Relaxed structures from a DFT study of the reaction Al(CH3CH(CH2)CH3)3* → Al(CH3CH(CH2)CH3)2* + CH3CH(CH2)CH3* on Al-terminated θ-CuAl2(001) precovered with 15.9 Al per nm²

They can include metastable forms and reference structures, such as a clean host or a free molecule. Learned potentials proposed many of the starting structures, and made any amorphous part.

A slab (Al109Cu30), relaxed in rev-vdW-DF2 with the first 60 atoms held:
139
Lattice="13.5152 0 0 0 13.5152 0 0 0 27.5" pbc="T T F"
Al 2.275 0.068 6
Al 5.474 0.428 6
Al 13.447 2.275 6
Al 3.131 2.635 6
Al 7.681 2.771 6
Al 10.88 3.131 6
Al 5.338 4.978 6
Al 8.537 5.338 6
Al 13.087 5.474 6
Al 2.771 5.834 6
Al 10.744 7.681 6
Al 0.428 8.041 6
Al 4.978 8.177 6
Al 8.177 8.537 6
Al 2.635 10.384 6
Al 5.834 10.744 6
Al 10.384 10.88 6
Al 0.068 11.24 6
Al 8.041 13.087 6
Al 11.24 13.447 6
Cu 0 0 7.218
Cu 9.461 1.352 7.218
Cu 5.406 2.703 7.218
Cu 1.352 4.055 7.218
Cu 10.812 5.406 7.218
Cu 6.758 6.758 7.218
Cu 2.703 8.109 7.218
Cu 12.164 9.461 7.218
Cu 8.109 10.812 7.218
Cu 4.055 12.164 7.218
Al 3.987 0.924 8.435
Al 7.186 1.284 8.435
Al 11.736 1.419 8.435
Al 1.419 1.779 8.435
Al 9.393 3.627 8.435
Al 12.591 3.987 8.435
Al 3.627 4.122 8.435
Al 6.826 4.482 8.435
Al 1.284 6.33 8.435
Al 4.482 6.69 8.435
Al 9.033 6.826 8.435
Al 12.232 7.186 8.435
Al 6.69 9.033 8.435
Al 9.889 9.393 8.435
Al 0.924 9.529 8.435
Al 4.122 9.889 8.435
Al 12.096 11.736 8.435
Al 1.779 12.096 8.435
Al 6.33 12.232 8.435
Al 9.529 12.591 8.435
Cu 0 0 9.653
Cu 9.461 1.352 9.653
Cu 5.406 2.703 9.653
Cu 1.352 4.055 9.653
Cu 10.812 5.406 9.653
Cu 6.758 6.758 9.653
Cu 2.703 8.109 9.653
Cu 12.164 9.461 9.653
Cu 8.109 10.812 9.653
Cu 4.055 12.164 9.653
Al 2.284 0.08 10.798
Al 5.501 0.427 10.791
Al 3.112 2.649 10.839
Al 7.689 2.785 10.807
Al 10.914 3.098 10.786
Al 5.323 4.951 10.828
Al 13.065 5.484 10.791
Al 2.758 5.813 10.799
Al 0.382 8.03 10.779
Al 4.974 8.193 10.798
Al 8.21 8.511 10.829
Al 2.656 10.386 10.815
Al 5.822 10.725 10.803
Al 0.111 11.253 10.758
Al 8.078 13.098 10.83
Al 11.241 13.428 10.804
Al 13.5 2.266 10.855
Al 8.522 5.353 10.853
Al 10.727 7.686 10.865
Al 10.376 10.869 10.863
Cu 0.067 0.036 12.079
Cu 9.529 1.315 12.135
Cu 10.764 5.423 12.115
Cu 6.723 6.696 12.138
Cu 2.639 8.127 12.12
Cu 12.117 9.457 12.138
Cu 8.118 10.838 12.129
Cu 5.38 2.693 12.153
Cu 1.338 4.045 12.164
Cu 4.025 12.098 12.162
Al 3.803 0.95 12.943
Al 4.334 6.583 12.938
Al 0.931 9.742 12.924
Al 6.354 12.413 12.946
Al 9.303 3.618 13.002
Al 12.495 3.862 12.962
Al 1.04 6.423 12.993
Al 6.639 9.018 12.997
Al 12.104 11.812 12.969
Al 11.809 1.251 13.212
Al 7.299 1.379 13.177
Al 3.566 4.032 13.334
Al 6.749 4.439 13.268
Al 8.965 6.798 13.336
Al 11.979 7.242 13.298
Al 9.811 9.373 13.314
Al 4.076 9.808 13.281
Al 1.775 12.293 13.312
Al 9.521 12.599 13.305
Al 1.214 1.805 13.502
Al 7.825 10.903 14.714
Al 5.389 2.436 14.842
Al 1.113 4.366 14.764
Al 10.834 5.134 14.779
Al 6.378 6.757 14.752
Al 2.289 8.15 14.796
Al 12.236 9.635 14.752
Al 4.299 12.121 14.763
Al 9.728 1.345 14.94
Al 6.544 0.01 15.418
Al 12.044 2.826 15.412
Al 8.095 3.316 15.401
Al 3.686 5.986 15.413
Al 1.034 10.675 15.398
Al 11.419 12.526 15.407
Al 3.077 0.979 15.457
Al 13.501 6.766 15.527
Al 5.796 9.311 15.505
Al 8.322 8.4 15.63
Al 0.367 13.405 15.596
Al 10.966 7.55 16.101
Al 8.628 5.848 16.169
Al 10.085 10.267 16.184
Al 3.337 3.527 16.272
Al 5.973 4.65 16.386
Al 3.483 9.97 16.355
Al 8.905 12.727 16.377
Al 0.902 2.327 16.485
Al 2.541 12.347 16.92
